Relaxed crystal structures

YCu3V4O12 (Im-3), relaxed in r2SCAN:
{"group": "Im-3", "cell": {"a": 7.289}, "sites": [["Y", "2a", 0, 0, 0], ["Cu", "6b", 0, 0.5, 0.5], ["V", "8c", 0.25, 0.25, 0.25], ["O", "24g", 0, 0.1802, 0.2967]]}

YMg3V4O12 (P1), relaxed in r2SCAN:
{"group": "P1", "cell": {"a": 6.357, "b": 6.367, "c": 6.374, "alpha": 109.41, "beta": 109.55, "gamma": 109.29}, "sites": [["Y", "1a", 0, 0, 0], ["Mg", "1a", 0.065, 0.4928, 0.5534], ["Mg", "1a", 0.4319, 0.9285, 0.495], ["Mg", "1a", 0.4923, 0.4294, 0.9301], ["V", "1a", 0.0013, 0.4953, 0.998], ["V", "1a", 0.4999, 0.9916, 0.0039], ["V", "1a", 0.5117, 0.4846, 0.4907], ["V", "1a", 0.9737, 0.9762, 0.4796], ["O", "1a", 0.1034, 0.299, 0.7938], ["O", "1a", 0.1856, 0.8736, 0.6771], ["O", "1a", 0.2003, 0.4939, 0.298], ["O", "1a", 0.2968, 0.8188, 0.1018], ["O", "1a", 0.2993, 0.1811, 0.4827], ["O", "1a", 0.456, 0.2847, 0.1636], ["O", "1a", 0.5018, 0.6846, 0.7967], ["O", "1a", 0.6864, 0.1803, 0.8821], ["O", "1a", 0.7091, 0.8226, 0.5218], ["O", "1a", 0.8139, 0.5246, 0.6918], ["O", "1a", 0.8301, 0.1164, 0.283], ["O", "1a", 0.8848, 0.7007, 0.164]]}

YMg3V4O12 (R3), no spin, relaxed in r2SCAN:
{"group": "R3", "cell": {"a": 10.351, "c": 6.338}, "sites": [["Y", "3a", 0, 0, 0], ["Mg", "9b", 0.0198, 0.4803, 0.0375], ["V", "3a", 0, 0, 0.4958], ["V", "9b", 0.1603, 0.8258, 0.8335], ["O", "9b", 0.0274, 0.1654, 0.6687], ["O", "9b", 0.036, 0.2643, 0.072], ["O", "9b", 0.1137, 0.7031, 0.5924], ["O", "9b", 0.1584, 0.1329, 0.3157]]}

GdMn3V4O12 (Im-3), relaxed in HSE06:
{"group": "Im-3", "cell": {"a": 7.423}, "sites": [["Gd", "2a", 0, 0, 0], ["Mn", "6b", 0, 0.5, 0.5], ["V", "8c", 0.25, 0.25, 0.25], ["O", "24g", 0, 0.1723, 0.3065]]}
